Relaxed structures from a DFT study of these cases:
- (cyclopentadienyl)tris(dimethylamido)zirconium adsorbed on amorphous Si3N4 with 4.3 NH2 and 4.3 NH per nm²
- the reaction N-H* + ZrCp(NMe2)3 → N-Zr(C5H5)(NMe2)2* + HNMe2 (ZrCp(NMe2)3 = (cyclopentadienyl)tris(dimethylamido)zirconium) on amorphous Si3N4 with 4.3 NH2 and 4.3 NH per nm²
- the reaction N-H* + ZrCp(NMe2)3 → N-Zr(NMe2)3* + CpH (ZrCp(NMe2)3 = (cyclopentadienyl)tris(dimethylamido)zirconium) on amorphous Si3N4 with 4.3 NH2 and 4.3 NH per nm²
- the reaction ZrCp(NMe2)3 → ZrC11H23N3* (in which the surface's N-Si bond parts; ZrCp(NMe2)3 = (cyclopentadienyl)tris(dimethylamido)zirconium) on amorphous Si3N4 with 4.3 NH2 and 4.3 NH per nm²

They can include metastable forms and reference structures, such as a clean host or a free molecule. Learned potentials proposed many of the starting structures, and made any amorphous part.

A slab (C11H51N49Si31Zr), relaxed in r2SCAN+rVV10 with the first 39 atoms held:
143
Lattice="10.7284 0 0 0.5929 10.8538 0 0 0 32.5" pbc="T T F"
H 2.188 4.547 6
H 5.754 2.33 6.18
H 10.494 4.26 6.169
H 3.997 7.335 6.398
H 6.981 8.052 6.418
H 3.483 2.948 6.589
H 6.258 10.457 6.727
H 5.228 4.858 6.786
Si 1.007 4.578 6.898
H 1.956 8.568 7.009
H 10.335 1.802 7.178
N 3.734 6.919 7.282
Si 5.192 1.868 7.478
N 3.711 2.662 7.536
N 8.811 6.255 7.483
H 2.967 10.382 7.474
N 5.474 0.144 7.553
H 8.732 0.884 7.606
H 11.187 8.916 7.608
N 0.959 6.191 7.706
Si 7.428 7.49 7.714
N 8.138 0.096 7.828
Si 4.791 5.75 7.882
Si 2.231 7.385 7.867
N 10.335 8.554 8.019
N 1.193 3.546 8.276
Si 10.277 6.88 8.401
N 3.258 10.443 8.433
Si 10.619 2.415 8.501
N 6.178 6.616 8.522
Si 6.696 0.455 8.708
N 6.376 2.136 8.84
Si 2.89 3.427 8.774
Si 9.291 9.658 8.783
Si 8.696 4.95 8.914
N 7.897 8.588 8.904
N 9.094 3.269 8.985
N 3.942 4.813 9.137
N 2.371 7.853 9.543
Si 2.217 0.774 9.623
N 0.493 1.081 9.575
Si 3.518 9.246 9.621
Si 7.555 2.987 9.759
N 9.801 5.959 9.773
N 7.277 4.699 9.926
N 3.061 2.232 10.024
N 5.034 8.655 10.032
Si 6.723 8.967 10.137
Si 6.479 6.224 10.22
N 7.014 10.672 10.294
N 9.58 10.448 10.395
N 3.35 10.522 10.821
Si 10.521 0.109 10.95
Si 3.948 5.056 10.851
Si 1.932 7.03 11.122
N 7.123 7.603 11.136
N 8.078 2.146 11.183
N 5.057 6.252 11.228
Si 7.719 0.407 11.266
N 2.332 5.293 11.335
Si 9.998 5.674 11.424
H 5.568 3.569 11.455
Si 4.71 7.9 11.606
Si 3.611 2.389 11.687
N 4.606 3.742 11.724
N 10.534 4.024 11.666
N 0.857 9.524 11.739
N 11.083 6.944 11.825
Si 9.537 2.65 12.122
N 3.041 7.929 12.141
N 10.548 1.25 12.283
Si 4.222 10.584 12.308
Si 1.39 4.198 12.362
N 8.63 5.82 12.425
N 4.534 1.161 12.503
N 2.192 2.675 12.63
N 5.237 9.232 12.594
Si 7.909 7.365 12.666
Si 10.55 8.415 12.664
N 7.293 0.29 12.934
Si 2.083 9.219 12.904
N 8.963 8.585 13.038
H 8.42 5.058 13.053
Si 1.277 1.324 13.297
H 8.157 10.192 13.274
N 2.835 10.703 13.36
Si 5.936 1.14 13.517
H 5.616 3.462 13.474
H 5.65 8.991 13.485
N 8.991 3.082 13.724
H 7.191 3.127 13.867
N 6.205 2.813 14.003
N 1.061 4.766 13.979
H 0.674 5.703 14.011
H 6.258 6.323 14.034
N 6.767 7.199 13.986
N 0.949 8.605 14.015
H 9.666 3.714 14.149
H 8.901 2.276 14.334
H 4.208 5.842 14.284
H 3.839 4.124 14.452
H 1.833 4.715 14.627
H 1.114 7.907 14.723
H 7.246 7.32 14.87
N 0.987 1.689 14.955
C 4.104 5.026 15.015
H 3.634 0.037 15.131
N 5.697 0.554 15.235
H 0.6 2.601 15.161
H 5.333 9.507 15.183
H 7.689 9.784 15.262
H 0.516 0.966 15.484
H 7.808 0.514 15.565
C 5.157 10.519 15.557
H 3.243 5.292 15.655
C 7.521 10.752 15.747
N 5.28 4.829 15.831
H 7.967 4.9 15.797
H 9.519 4.155 16.198
H 5.51 6.886 16.19
Zr 5.831 2.874 16.322
C 8.493 4.316 16.554
H 5.043 10.431 16.635
C 5.429 5.943 16.745
N 7.824 3.046 16.803
H 7.419 10.587 16.822
H 3.131 1.435 16.986
H 9.601 2.011 17.243
H 6.327 5.839 17.358
H 4.563 6.045 17.42
H 8.569 4.915 17.476
C 3.869 1.941 17.592
H 3.121 4.031 17.569
C 8.625 2.239 17.698
H 8.138 1.292 17.928
C 3.853 3.314 17.913
H 5.282 0.327 18.246
C 5.005 1.368 18.236
H 8.827 2.759 18.647
C 4.97 3.592 18.73
C 5.67 2.39 18.936
H 5.245 4.556 19.127
H 6.568 2.275 19.523

A slab (C11H51N49Si31Zr), relaxed in r2SCAN+rVV10 with the first 39 atoms held:
143
Lattice="10.7284 0 0 0.5929 10.8538 0 0 0 32.5" pbc="T T F"
H 2.188 4.547 6
H 5.754 2.33 6.18
H 10.494 4.26 6.169
H 3.997 7.335 6.398
H 6.981 8.052 6.418
H 3.483 2.948 6.589
H 6.258 10.457 6.727
H 5.228 4.858 6.786
Si 1.007 4.578 6.898
H 1.956 8.568 7.009
H 10.335 1.802 7.178
N 3.734 6.919 7.282
Si 5.192 1.868 7.478
N 3.711 2.662 7.536
N 8.811 6.255 7.483
H 2.967 10.382 7.474
N 5.474 0.144 7.553
H 8.732 0.884 7.606
H 11.187 8.916 7.608
N 0.959 6.191 7.706
Si 7.428 7.49 7.714
N 8.138 0.096 7.828
Si 4.791 5.75 7.882
Si 2.231 7.385 7.867
N 10.335 8.554 8.019
N 1.193 3.546 8.276
Si 10.277 6.88 8.401
N 3.258 10.443 8.433
Si 10.619 2.415 8.501
N 6.178 6.616 8.522
Si 6.696 0.455 8.708
N 6.376 2.136 8.84
Si 2.89 3.427 8.774
Si 9.291 9.658 8.783
Si 8.696 4.95 8.914
N 7.897 8.588 8.904
N 9.094 3.269 8.985
N 3.942 4.813 9.137
N 2.371 7.853 9.543
Si 2.251 0.796 9.613
N 0.529 1.14 9.569
Si 3.472 9.262 9.639
Si 7.493 3.034 9.842
N 9.803 5.964 9.786
N 7.274 4.75 9.894
N 3.071 2.262 9.996
N 4.973 8.642 9.992
Si 6.622 8.93 10.006
Si 6.406 6.203 10.216
N 7.099 10.531 10.342
N 9.645 10.506 10.311
Si 3.915 5.085 10.822
N 3.39 10.563 10.812
Si 10.517 0.261 10.906
Si 1.998 7.075 11.113
N 6.947 7.638 11.133
N 4.995 6.276 11.225
N 2.299 5.344 11.278
Si 10.06 5.743 11.446
N 7.774 2.471 11.466
Si 8.426 10.288 11.496
Si 3.638 2.439 11.623
N 4.63 3.781 11.611
Si 4.78 7.948 11.632
N 0.951 9.677 11.631
N 10.535 4.106 11.817
N 0.41 7.044 11.761
N 3.076 8.022 12.143
N 4.717 1.246 12.225
N 10.448 1.349 12.281
Si 9.424 2.786 12.273
N 8.956 8.815 12.343
Si 4.326 10.7 12.275
Si 1.466 4.26 12.401
Si 10.635 8.548 12.426
Si 6.424 1.75 12.521
H 5.032 4.052 12.501
N 8.751 6.024 12.503
N 2.209 2.684 12.582
Si 7.886 7.469 12.557
N 5.224 9.286 12.693
H 6.189 9.569 12.844
N 7.255 0.283 12.855
Si 2.134 9.355 12.855
H 8.505 5.257 13.122
Si 1.242 1.398 13.235
N 2.909 10.832 13.331
H 7.619 0.073 13.772
N 6.218 2.757 13.885
N 8.988 3.253 13.888
N 0.851 8.784 13.888
N 1.605 4.969 13.961
N 6.939 7.333 13.961
H 6.801 3.55 14.096
H 1.293 5.923 14.076
H 6.18 7.939 14.231
H 8.451 2.586 14.431
H 5.342 2.746 14.383
H 9.825 3.472 14.421
H 0.973 8.101 14.622
N 0.754 1.84 14.836
H 1.346 4.398 14.754
H 7.328 6.855 14.767
H 3.732 8.358 14.98
H 10.679 1.326 15.179
H 4.535 6.104 15.229
H 8.734 9.482 15.157
H 9.579 5.957 15.271
H 6.208 10.392 15.253
H 1.5 1.733 15.513
H 9.709 7.664 15.708
C 3.939 8.55 16.044
C 8.211 9.82 16.042
C 9.548 6.666 16.114
C 6.88 10.29 16.094
H 4.164 9.61 16.152
C 4.71 6.317 16.294
H 8.017 4.502 16.532
N 5.023 7.721 16.518
H 5.525 5.668 16.631
H 3.009 8.343 16.599
H 3.803 6.018 16.843
H 10.404 6.421 16.766
N 8.294 6.588 16.837
C 8.119 5.236 17.348
Zr 6.873 8.042 17.372
C 8.723 9.804 17.362
C 6.567 10.561 17.446
H 9.713 9.478 17.65
H 5.025 0.064 17.822
H 8.986 4.925 17.952
H 7.236 5.165 17.985
C 7.707 10.263 18.232
H 4.352 7.357 19.212
N 6.439 7.43 19.292
H 7.782 10.362 19.305
H 8.496 7.429 19.724
C 5.158 7.282 19.943
C 7.533 7.318 20.233
H 5.077 6.305 20.445
H 7.539 6.336 20.73
H 4.995 8.051 20.715
H 7.481 8.082 21.026

A slab (C11H51N49Si31Zr), relaxed in r2SCAN+rVV10 with the first 39 atoms held:
143
Lattice="10.7284 0 0 0.5929 10.8538 0 0 0 32.5" pbc="T T F"
H 2.188 4.547 6
H 5.754 2.33 6.18
H 10.494 4.26 6.169
H 3.997 7.335 6.398
H 6.981 8.052 6.418
H 3.483 2.948 6.589
H 6.258 10.457 6.727
H 5.228 4.858 6.786
Si 1.007 4.578 6.898
H 1.956 8.568 7.009
H 10.335 1.802 7.178
N 3.734 6.919 7.282
Si 5.192 1.868 7.478
N 3.711 2.662 7.536
N 8.811 6.255 7.483
H 2.967 10.382 7.474
N 5.474 0.144 7.553
H 8.732 0.884 7.606
H 11.187 8.916 7.608
N 0.959 6.191 7.706
Si 7.428 7.49 7.714
N 8.138 0.096 7.828
Si 4.791 5.75 7.882
Si 2.231 7.385 7.867
N 10.335 8.554 8.019
N 1.193 3.546 8.276
Si 10.277 6.88 8.401
N 3.258 10.443 8.433
Si 10.619 2.415 8.501
N 6.178 6.616 8.522
Si 6.696 0.455 8.708
N 6.376 2.136 8.84
Si 2.89 3.427 8.774
Si 9.291 9.658 8.783
Si 8.696 4.95 8.914
N 7.897 8.588 8.904
N 9.094 3.269 8.985
N 3.942 4.813 9.137
N 2.371 7.853 9.543
Si 2.255 0.798 9.611
N 0.535 1.144 9.566
Si 3.473 9.262 9.637
Si 7.492 3.031 9.845
N 9.796 5.969 9.788
N 7.277 4.749 9.902
N 3.076 2.263 9.997
N 4.976 8.643 9.985
Si 6.625 8.932 10.01
Si 6.407 6.203 10.219
N 7.104 10.534 10.34
N 9.65 10.522 10.304
Si 3.915 5.082 10.822
N 3.395 10.565 10.808
Si 10.523 0.27 10.901
Si 2.001 7.07 11.11
N 4.995 6.275 11.224
N 6.935 7.643 11.15
N 2.299 5.34 11.279
Si 10.052 5.747 11.449
N 7.77 2.453 11.465
Si 8.436 10.307 11.491
Si 3.64 2.441 11.625
N 4.636 3.78 11.61
Si 4.782 7.948 11.622
N 0.956 9.681 11.616
N 10.525 4.109 11.814
N 0.412 7.042 11.754
N 3.079 8.021 12.133
N 4.719 1.248 12.232
N 10.454 1.352 12.279
Si 9.422 2.781 12.276
N 8.968 8.828 12.323
Si 4.324 10.707 12.272
Si 1.459 4.257 12.4
Si 10.643 8.552 12.406
Si 6.427 1.746 12.537
H 5.036 4.06 12.497
N 8.754 6.046 12.52
N 2.21 2.686 12.582
Si 7.892 7.496 12.571
N 5.216 9.291 12.686
Si 2.14 9.357 12.837
H 6.18 9.565 12.84
N 7.306 0.311 12.867
H 8.489 5.283 13.135
Si 1.242 1.4 13.242
N 2.907 10.833 13.323
H 7.997 10.726 13.77
N 6.209 2.742 13.912
N 8.987 3.253 13.889
N 0.866 8.774 13.87
N 1.578 4.954 13.968
N 6.965 7.442 14
H 6.814 3.521 14.124
H 1.211 5.885 14.103
H 6.159 8.035 14.131
H 5.29 2.817 14.319
H 9.815 3.545 14.399
H 8.526 2.55 14.456
H 1.015 8.056 14.564
H 1.351 4.35 14.746
N 0.765 1.838 14.843
H 7.444 7.328 14.89
H 9.809 10.117 15.095
H 10.663 1.371 15.19
H 4.211 0.209 15.261
H 9.319 6.227 15.363
H 4.495 8.64 15.395
H 1.503 1.696 15.523
H 7.268 1.095 15.58
H 10 7.826 15.689
C 9.495 10.499 16.059
C 9.528 6.964 16.157
C 4.551 0.174 16.305
C 7.897 0.609 16.313
C 4.893 8.663 16.42
H 5.207 1.024 16.489
H 7.302 5.522 16.563
H 5.389 7.704 16.603
N 5.807 9.779 16.613
H 10.256 6.491 16.837
H 3.652 0.3 16.931
N 8.321 7.361 16.856
H 4.033 8.729 17.105
C 10.051 10.117 17.306
C 7.648 6.18 17.376
Zr 7.637 9.272 17.408
H 10.839 9.391 17.449
C 7.832 0.82 17.71
H 8.324 5.582 18.008
H 6.785 6.456 17.984
H 7.152 1.486 18.222
C 9.391 10.843 18.325
N 6.985 8.846 19.316
H 5.098 9.745 19.276
H 9.585 10.772 19.385
H 8.818 7.896 19.715
C 5.787 9.291 19.989
C 7.916 8.23 20.238
H 5.27 8.453 20.481
H 7.475 7.347 20.724
H 6.007 10.033 20.773
H 8.227 8.92 21.039

A slab (C11H51N49Si31Zr), relaxed in r2SCAN+rVV10 with the first 39 atoms held:
143
Lattice="10.7284 0 0 0.5929 10.8538 0 0 0 32.5" pbc="T T F"
H 2.188 4.547 6
H 5.754 2.33 6.18
H 10.494 4.26 6.169
H 3.997 7.335 6.398
H 6.981 8.052 6.418
H 3.483 2.948 6.589
H 6.258 10.457 6.727
H 5.228 4.858 6.786
Si 1.007 4.578 6.898
H 1.956 8.568 7.009
H 10.335 1.802 7.178
N 3.734 6.919 7.282
Si 5.192 1.868 7.478
N 3.711 2.662 7.536
N 8.811 6.255 7.483
H 2.967 10.382 7.474
N 5.474 0.144 7.553
H 8.732 0.884 7.606
H 11.187 8.916 7.608
N 0.959 6.191 7.706
Si 7.428 7.49 7.714
N 8.138 0.096 7.828
Si 4.791 5.75 7.882
Si 2.231 7.385 7.867
N 10.335 8.554 8.019
N 1.193 3.546 8.276
Si 10.277 6.88 8.401
N 3.258 10.443 8.433
Si 10.619 2.415 8.501
N 6.178 6.616 8.522
Si 6.696 0.455 8.708
N 6.376 2.136 8.84
Si 2.89 3.427 8.774
Si 9.291 9.658 8.783
Si 8.696 4.95 8.914
N 7.897 8.588 8.904
N 9.094 3.269 8.985
N 3.942 4.813 9.137
N 2.371 7.853 9.543
Si 2.257 0.798 9.61
N 0.538 1.141 9.56
Si 3.472 9.263 9.64
Si 7.495 3.03 9.847
N 9.786 5.979 9.785
N 7.28 4.75 9.907
N 3.079 2.261 9.994
N 4.975 8.643 9.987
Si 6.624 8.933 10.007
Si 6.405 6.203 10.218
N 7.105 10.534 10.341
N 9.655 10.523 10.3
Si 3.924 5.072 10.828
N 3.396 10.567 10.812
Si 10.533 0.264 10.898
Si 2.004 7.063 11.114
N 4.996 6.272 11.229
N 6.931 7.644 11.151
N 2.311 5.33 11.303
Si 10.041 5.752 11.439
N 7.783 2.453 11.465
Si 8.44 10.294 11.483
Si 3.644 2.439 11.623
N 4.648 3.769 11.603
Si 4.789 7.948 11.625
N 0.959 9.671 11.611
N 10.503 4.111 11.773
N 0.412 7.032 11.753
N 3.083 8.017 12.134
N 4.72 1.247 12.239
N 10.476 1.349 12.269
Si 9.439 2.764 12.266
N 8.977 8.816 12.299
Si 4.324 10.703 12.281
Si 1.419 4.232 12.377
Si 10.647 8.545 12.406
Si 6.436 1.731 12.531
H 5.094 4 12.487
N 8.761 6.052 12.542
N 2.205 2.691 12.57
Si 7.896 7.505 12.567
N 5.219 9.287 12.694
Si 2.133 9.348 12.839
H 6.182 9.581 12.834
N 7.27 0.264 12.859
H 8.399 5.267 13.071
Si 1.258 1.392 13.272
N 2.904 10.818 13.333
H 7.63 0.008 13.765
N 6.251 2.805 13.844
N 9.083 3.191 13.916
N 0.86 8.761 13.868
N 1.254 4.802 14.009
N 6.975 7.454 13.996
H 0.845 5.725 14.094
H 7.081 3.259 14.208
H 6.228 8.098 14.208
H 9.829 3.782 14.276
H 9.016 2.395 14.541
H 5.522 2.639 14.52
H 5.27 5.442 14.528
H 2.109 4.794 14.555
H 3.559 7.468 14.624
H 0.98 8.051 14.577
H 7.396 7.107 14.848
N 0.835 1.675 14.911
H 0.778 2.642 15.202
C 4.553 5.611 15.318
H 6.47 10.286 15.334
C 3.651 6.696 15.376
H 1.408 1.154 15.56
H 4.047 10.279 15.631
H 7.129 4.769 15.718
H 8.711 5.538 15.873
C 6.587 9.873 16.349
C 7.814 5.224 16.431
H 7.489 9.258 16.358
C 4.364 4.82 16.481
C 2.91 6.582 16.577
H 4.922 3.933 16.746
N 5.425 9.106 16.741
C 4.226 9.919 16.655
H 2.14 7.258 16.924
H 3.342 9.355 16.968
H 6.748 10.727 17.026
H 8.144 4.448 17.139
N 7.189 6.338 17.103
C 3.349 5.418 17.257
Zr 5.283 7.127 17.294
H 4.296 10.797 17.316
H 8.992 7.395 17.459
C 8.13 6.985 18.007
H 2.983 5.068 18.211
H 7.656 7.814 18.542
H 8.518 6.284 18.76
N 5.022 7.299 19.34
H 4.679 9.361 19.465
H 5.336 5.235 19.591
C 4.66 8.474 20.099
C 5.029 6.114 20.168
H 3.653 8.389 20.54
H 4.038 5.899 20.602
H 5.359 8.642 20.934
H 5.734 6.214 21.007

A slab (C11H51N49Si31Zr), relaxed in r2SCAN+rVV10 with the first 39 atoms held:
143
Lattice="10.7284 0 0 0.5929 10.8538 0 0 0 32.5" pbc="T T F"
H 2.188 4.547 6
H 5.754 2.33 6.18
H 10.494 4.26 6.169
H 3.997 7.335 6.398
H 6.981 8.052 6.418
H 3.483 2.948 6.589
H 6.258 10.457 6.727
H 5.228 4.858 6.786
Si 1.007 4.578 6.898
H 1.956 8.568 7.009
H 10.335 1.802 7.178
N 3.734 6.919 7.282
Si 5.192 1.868 7.478
N 3.711 2.662 7.536
N 8.811 6.255 7.483
H 2.967 10.382 7.474
N 5.474 0.144 7.553
H 8.732 0.884 7.606
H 11.187 8.916 7.608
N 0.959 6.191 7.706
Si 7.428 7.49 7.714
N 8.138 0.096 7.828
Si 4.791 5.75 7.882
Si 2.231 7.385 7.867
N 10.335 8.554 8.019
N 1.193 3.546 8.276
Si 10.277 6.88 8.401
N 3.258 10.443 8.433
Si 10.619 2.415 8.501
N 6.178 6.616 8.522
Si 6.696 0.455 8.708
N 6.376 2.136 8.84
Si 2.89 3.427 8.774
Si 9.291 9.658 8.783
Si 8.696 4.95 8.914
N 7.897 8.588 8.904
N 9.094 3.269 8.985
N 3.942 4.813 9.137
N 2.371 7.853 9.543
Si 2.211 0.776 9.618
N 0.488 1.085 9.573
Si 3.51 9.248 9.629
Si 7.553 2.99 9.762
N 9.794 5.966 9.775
N 7.278 4.704 9.931
N 3.058 2.232 10.021
N 5.031 8.667 10.03
Si 6.714 8.969 10.105
Si 6.461 6.225 10.223
N 7.007 10.671 10.293
N 9.575 10.458 10.391
N 3.328 10.528 10.822
Si 10.518 0.114 10.946
Si 3.94 5.049 10.851
Si 1.952 7.045 11.133
N 8.07 2.147 11.188
N 5.039 6.247 11.214
N 7.048 7.635 11.17
Si 7.712 0.406 11.268
N 2.332 5.302 11.342
Si 10.006 5.684 11.428
H 5.564 3.568 11.47
Si 4.767 7.904 11.623
Si 3.604 2.381 11.685
N 4.597 3.735 11.726
N 10.533 4.031 11.674
N 0.853 9.524 11.726
N 11.094 6.952 11.823
Si 9.531 2.657 12.126
N 3.07 7.961 12.145
N 10.533 1.252 12.284
Si 4.182 10.58 12.319
Si 1.392 4.204 12.369
N 8.639 5.831 12.433
N 4.522 1.144 12.5
N 2.184 2.672 12.626
Si 10.531 8.423 12.64
Si 7.895 7.352 12.696
N 5.195 9.224 12.706
H 6.171 9.511 12.707
N 7.242 0.277 12.932
Si 2.063 9.218 12.91
H 8.399 5.041 13.014
N 8.937 8.611 12.963
Si 1.262 1.329 13.298
H 8.188 10.219 13.306
N 2.805 10.704 13.364
Si 5.908 1.155 13.54
H 5.581 3.474 13.503
N 8.975 3.099 13.719
H 7.162 3.139 13.869
N 6.181 2.821 14.016
N 1.082 4.77 13.988
H 0.687 5.703 14.026
N 6.822 7.057 14.019
N 0.914 8.611 14.005
H 9.639 3.737 14.15
H 6.476 6.115 14.152
H 6.079 7.715 14.208
H 8.864 2.308 14.346
H 4.295 5.864 14.371
H 3.867 4.159 14.511
H 1.865 4.728 14.624
H 1.052 7.931 14.735
N 0.977 1.702 14.953
H 5.019 9.707 14.994
C 4.16 5.042 15.09
H 0.606 2.62 15.161
H 7.443 9.63 15.237
H 3.544 0.353 15.255
N 5.659 0.563 15.251
H 7.756 0.265 15.531
H 0.506 0.985 15.489
C 5.023 10.649 15.545
H 3.306 5.324 15.733
C 7.406 10.61 15.727
N 5.331 4.787 15.897
H 8.047 4.866 15.896
H 9.593 4.072 16.224
H 5.763 6.809 16.28
Zr 5.879 2.831 16.366
C 8.572 4.219 16.601
H 4.974 10.423 16.608
N 7.892 2.94 16.77
C 5.552 5.88 16.822
H 7.308 10.445 16.802
H 3.119 1.522 17.13
H 9.657 1.855 17.127
H 6.415 5.689 17.461
H 4.676 6.057 17.471
C 8.691 2.07 17.607
H 8.665 4.75 17.562
C 3.915 1.973 17.703
H 8.192 1.119 17.788
H 3.293 4.103 17.767
C 3.996 3.336 18.055
H 5.253 0.26 18.251
C 5.042 1.316 18.279
H 8.914 2.532 18.581
C 5.167 3.526 18.82
C 5.801 2.278 18.966
H 5.517 4.462 19.226
H 6.716 2.095 19.508

A slab (C11H51N49Si31Zr), relaxed in r2SCAN+rVV10 with the first 39 atoms held:
143
Lattice="10.7284 0 0 0.5929 10.8538 0 0 0 32.5" pbc="T T F"
H 2.188 4.547 6
H 5.754 2.33 6.18
H 10.494 4.26 6.169
H 3.997 7.335 6.398
H 6.981 8.052 6.418
H 3.483 2.948 6.589
H 6.258 10.457 6.727
H 5.228 4.858 6.786
Si 1.007 4.578 6.898
H 1.956 8.568 7.009
H 10.335 1.802 7.178
N 3.734 6.919 7.282
Si 5.192 1.868 7.478
N 3.711 2.662 7.536
N 8.811 6.255 7.483
H 2.967 10.382 7.474
N 5.474 0.144 7.553
H 8.732 0.884 7.606
H 11.187 8.916 7.608
N 0.959 6.191 7.706
Si 7.428 7.49 7.714
N 8.138 0.096 7.828
Si 4.791 5.75 7.882
Si 2.231 7.385 7.867
N 10.335 8.554 8.019
N 1.193 3.546 8.276
Si 10.277 6.88 8.401
N 3.258 10.443 8.433
Si 10.619 2.415 8.501
N 6.178 6.616 8.522
Si 6.696 0.455 8.708
N 6.376 2.136 8.84
Si 2.89 3.427 8.774
Si 9.291 9.658 8.783
Si 8.696 4.95 8.914
N 7.897 8.588 8.904
N 9.094 3.269 8.985
N 3.942 4.813 9.137
N 2.371 7.853 9.543
Si 2.258 0.798 9.61
N 0.538 1.141 9.558
Si 3.472 9.263 9.64
Si 7.495 3.03 9.847
N 9.787 5.978 9.785
N 7.28 4.75 9.907
N 3.079 2.261 9.994
N 4.976 8.642 9.986
Si 6.623 8.933 10.008
Si 6.406 6.203 10.219
N 7.104 10.534 10.341
N 9.654 10.526 10.299
Si 3.924 5.072 10.829
N 3.398 10.567 10.811
Si 10.533 0.265 10.896
Si 2.005 7.063 11.113
N 4.998 6.271 11.23
N 6.93 7.646 11.154
N 2.311 5.331 11.303
Si 10.041 5.753 11.44
N 7.783 2.454 11.466
Si 8.44 10.296 11.482
Si 3.642 2.44 11.624
N 4.648 3.768 11.604
Si 4.79 7.948 11.624
N 0.959 9.672 11.607
N 10.504 4.113 11.778
N 0.413 7.033 11.752
N 3.083 8.019 12.13
N 4.719 1.247 12.238
N 10.476 1.349 12.268
Si 9.441 2.764 12.267
N 8.98 8.819 12.295
Si 4.323 10.702 12.28
Si 1.421 4.237 12.381
Si 10.649 8.546 12.404
Si 6.434 1.732 12.53
H 5.097 3.996 12.487
N 8.759 6.054 12.54
N 2.205 2.694 12.572
Si 7.899 7.51 12.567
N 5.219 9.286 12.692
Si 2.133 9.35 12.836
H 6.182 9.579 12.839
N 7.262 0.26 12.86
H 8.398 5.272 13.074
Si 1.259 1.392 13.271
N 2.903 10.818 13.331
H 7.645 0.024 13.762
N 6.25 2.807 13.843
N 9.085 3.183 13.918
N 0.861 8.762 13.866
N 1.262 4.816 14.011
N 7.003 7.466 14.018
H 0.845 5.737 14.09
H 7.091 3.24 14.21
H 9.822 3.784 14.278
H 6.289 8.136 14.265
H 9.034 2.384 14.543
H 5.547 2.604 14.538
H 5.124 5.451 14.53
H 2.122 4.822 14.552
H 3.709 7.688 14.613
H 0.988 8.049 14.571
H 7.488 7.152 14.849
N 0.835 1.677 14.911
H 0.783 2.645 15.2
C 4.447 5.727 15.325
H 5.041 10.499 15.254
C 3.696 6.922 15.373
H 7.012 4.872 15.536
H 1.406 1.153 15.559
H 7.354 10.006 15.814
H 8.674 5.371 15.858
H 3.732 9.671 16.095
C 4.733 10.085 16.225
C 7.72 5.088 16.333
C 4.178 4.994 16.509
C 2.958 6.929 16.58
N 5.665 9.086 16.7
H 4.617 4.044 16.783
C 6.999 9.65 16.795
H 4.07 0.074 16.932
H 7.916 4.154 16.887
H 2.299 7.715 16.923
N 7.226 6.137 17.196
H 7.721 8.914 17.154
C 3.257 5.736 17.285
Zr 5.395 7.127 17.294
H 7.023 10.51 17.483
H 9.152 6.817 17.765
H 2.858 5.452 18.247
C 8.219 6.443 18.215
H 8.481 5.549 18.801
H 7.85 7.201 18.909
N 5.195 7.434 19.322
H 4.903 9.502 19.373
H 5.43 5.366 19.626
C 4.867 8.642 20.042
C 5.175 6.273 20.185
H 3.86 8.597 20.489
H 4.189 6.114 20.651
H 5.573 8.82 20.868
H 5.909 6.366 21.001

A slab (H28N46Si31), relaxed in r2SCAN+rVV10 with the first 39 atoms held:
105
Lattice="10.7284 0 0 0.5929 10.8538 0 0 0 32.5" pbc="T T F"
H 2.188 4.547 6
H 5.754 2.33 6.18
H 10.494 4.26 6.169
H 3.997 7.335 6.398
H 6.981 8.052 6.418
H 3.483 2.948 6.589
H 6.258 10.457 6.727
H 5.228 4.858 6.786
Si 1.007 4.578 6.898
H 1.956 8.568 7.009
H 10.335 1.802 7.178
N 3.734 6.919 7.282
Si 5.192 1.868 7.478
N 3.711 2.662 7.536
N 8.811 6.255 7.483
H 2.967 10.382 7.474
N 5.474 0.144 7.553
H 8.732 0.884 7.606
H 11.187 8.916 7.608
N 0.959 6.191 7.706
Si 7.428 7.49 7.714
N 8.138 0.096 7.828
Si 4.791 5.75 7.882
Si 2.231 7.385 7.867
N 10.335 8.554 8.019
N 1.193 3.546 8.276
Si 10.277 6.88 8.401
N 3.258 10.443 8.433
Si 10.619 2.415 8.501
N 6.178 6.616 8.522
Si 6.696 0.455 8.708
N 6.376 2.136 8.84
Si 2.89 3.427 8.774
Si 9.291 9.658 8.783
Si 8.696 4.95 8.914
N 7.897 8.588 8.904
N 9.094 3.269 8.985
N 3.942 4.813 9.137
N 2.371 7.853 9.543
Si 2.257 0.797 9.611
N 0.537 1.14 9.561
Si 3.472 9.264 9.641
Si 7.495 3.03 9.846
N 9.789 5.977 9.785
N 7.28 4.75 9.907
N 3.077 2.261 9.995
N 4.974 8.643 9.989
Si 6.623 8.932 10.008
Si 6.404 6.203 10.217
N 7.104 10.533 10.341
N 9.655 10.519 10.303
Si 3.923 5.075 10.826
N 3.396 10.567 10.814
Si 10.533 0.261 10.899
Si 2.002 7.067 11.114
N 6.934 7.642 11.148
N 4.995 6.274 11.225
N 2.307 5.333 11.293
Si 10.041 5.755 11.439
N 7.783 2.455 11.466
Si 8.438 10.294 11.485
Si 3.645 2.439 11.623
N 4.643 3.773 11.606
Si 4.784 7.948 11.629
N 0.961 9.67 11.615
N 10.505 4.113 11.776
N 0.41 7.035 11.756
N 3.08 8.013 12.141
N 4.72 1.247 12.239
N 10.474 1.351 12.268
Si 9.439 2.765 12.266
N 8.97 8.815 12.307
Si 4.324 10.702 12.285
Si 1.423 4.234 12.365
Si 10.643 8.549 12.41
Si 6.436 1.735 12.534
H 5.097 4.004 12.485
N 8.761 6.05 12.54
N 2.204 2.693 12.571
Si 7.892 7.499 12.565
N 5.222 9.286 12.693
H 6.185 9.579 12.833
N 7.27 0.268 12.861
Si 2.134 9.346 12.85
H 8.39 5.258 13.052
Si 1.257 1.39 13.269
N 2.906 10.818 13.337
H 7.623 0.006 13.768
N 6.244 2.809 13.844
N 9.079 3.208 13.912
N 0.85 8.773 13.871
N 1.285 4.833 13.997
N 6.971 7.424 14
H 0.909 5.772 14.058
H 7.054 3.301 14.201
H 6.22 8.054 14.232
H 9.827 3.795 14.274
H 8.987 2.42 14.544
H 5.524 2.632 14.525
H 2.15 4.804 14.524
H 0.951 8.103 14.618
H 7.398 7.017 14.816
N 0.828 1.673 14.907
H 0.75 2.636 15.202
H 1.392 1.15 15.561
